Relaxed structures: BaAs2Bi

In BaAs2Bi, a fraction x of the As atoms was replaced by Sb. Every composition used one cell of 8 atoms with 4 of these sites, and the atoms and the lattice relaxed.

BaAs2Bi (C2/m), relaxed in r2SCAN+D3(BJ)-ATM (our DFT code):
{"group": "C2/m", "cell": {"a": 12.465, "b": 8.269, "c": 5.234, "beta": 112.41}, "sites": [["As", "8j", 0.0941, 0.2395, 0.6932], ["Ba", "4i", 0.1614, 0, 0.2782], ["Bi", "4i", 0.1217, 0.5, 0.0301]]}

BaAs2Bi (C2/m), relaxed in CAM-B3LYP (VASP):
{"group": "C2/m", "cell": {"a": 12.801, "b": 8.414, "c": 5.234, "beta": 112.58}, "sites": [["As", "8j", 0.0923, 0.2418, 0.6922], ["Ba", "4i", 0.1652, 0, 0.2847], ["Bi", "4i", 0.1154, 0.5, 0.0133]]}

BaAs2Bi (C2/m), relaxed in LDA (SIESTA):
{"group": "C2/m", "cell": {"a": 12.138, "b": 8.095, "c": 5.221, "beta": 112.36}, "sites": [["As", "8j", 0.098, 0.235, 0.6977], ["Ba", "4i", 0.1606, 0, 0.2738], ["Bi", "4i", 0.1275, 0.5, 0.0474]]}

Ba2SbAs3Bi2 (P1), relaxed in PBEsol (our DFT code):
8
Lattice="6.1779 -4.1522 0.0241 6.1507 4.1108 0.0537 -2.0538 0.024 4.8994" pbc="T T T"
Bi 7.648 0.078 0.321
As 4.265 -2.183 1.388
Ba 1.477 -0.153 1.372
As 4.318 2.147 1.555
Sb 5.932 -2.194 3.458
As 5.889 2.183 3.453
Ba 8.901 -0.009 3.627
Bi 2.669 0.062 4.735

BaSbAsBi (Cm), relaxed in PBEsol (our DFT code):
{"group": "Cm", "cell": {"a": 12.5, "b": 8.341, "c": 5.379, "beta": 112.22}, "sites": [["As", "4b", 0.3902, 0.2596, 0.2849], ["Ba", "2a", 0.1746, 0, 0.2786], ["Ba", "2a", 0.3448, 0.5, 0.7332], ["Bi", "2a", 0.1321, 0.5, 0.0748], ["Bi", "2a", 0.3795, 0, 0.9588], ["Sb", "4b", 0.0942, 0.2358, 0.6924]]}

BaSbAsBi (Cm), relaxed in r2SCAN+D3(BJ)-ATM (our DFT code):
{"group": "Cm", "cell": {"a": 12.854, "b": 8.572, "c": 5.33, "beta": 112.26}, "sites": [["As", "4b", 0.3924, 0.2541, 0.2886], ["Ba", "2a", 0.1785, 0, 0.2829], ["Ba", "2a", 0.3441, 0.5, 0.7305], ["Bi", "2a", 0.1259, 0.5, 0.0593], ["Bi", "2a", 0.385, 0, 0.97], ["Sb", "4b", 0.0909, 0.2374, 0.6901]]}

BaSbAsBi (Cm), relaxed in CAM-B3LYP (VASP):
{"group": "Cm", "cell": {"a": 13.257, "b": 8.709, "c": 5.359, "beta": 112.91}, "sites": [["As", "4b", 0.3937, 0.251, 0.2883], ["Ba", "2a", 0.186, 0, 0.2924], ["Ba", "2a", 0.3425, 0.5, 0.7261], ["Bi", "2a", 0.1187, 0.5, 0.038], ["Bi", "2a", 0.3909, 0, 0.9863], ["Sb", "4b", 0.0873, 0.2364, 0.6903]]}

BaSbAsBi (Cm), relaxed in LDA (SIESTA):
{"group": "Cm", "cell": {"a": 12.525, "b": 8.297, "c": 5.313, "beta": 111.83}, "sites": [["As", "4b", 0.3887, 0.26, 0.285], ["Ba", "2a", 0.1769, 0, 0.2772], ["Ba", "2a", 0.3449, 0.5, 0.7377], ["Bi", "2a", 0.1324, 0.5, 0.0829], ["Bi", "2a", 0.3796, 0, 0.9503], ["Sb", "4b", 0.0945, 0.2355, 0.6909]]}

Ba2Sb3AsBi2 (P1), relaxed in PBEsol (our DFT code):
8
Lattice="6.2704 -4.304 0.0276 6.2319 4.2416 0.0773 -2.0747 0.0388 5.0415" pbc="T T T"
Bi 7.73 -0.137 0.414
Ba 1.522 -0.035 1.429
As 4.285 -2.211 1.475
Sb 4.337 2.253 1.465
Sb 6.025 -2.254 3.507
Ba 9.016 0.125 3.745
Sb 6.064 2.238 3.731
Bi 2.732 -0.072 4.819

BaSb2Bi (C2/m), relaxed in PBEsol (our DFT code):
{"group": "C2/m", "cell": {"a": 12.487, "b": 8.653, "c": 5.581, "beta": 111.68}, "sites": [["Ba", "4i", 0.1621, 0, 0.2798], ["Bi", "4i", 0.1279, 0.5, 0.0628], ["Sb", "8j", 0.1065, 0.2355, 0.719]]}

BaSb2Bi (C2/m), relaxed in r2SCAN+D3(BJ)-ATM (our DFT code):
{"group": "C2/m", "cell": {"a": 12.914, "b": 8.871, "c": 5.511, "beta": 111.79}, "sites": [["Ba", "4i", 0.1658, 0, 0.2817], ["Bi", "4i", 0.1213, 0.5, 0.0534], ["Sb", "8j", 0.1039, 0.2409, 0.7137]]}
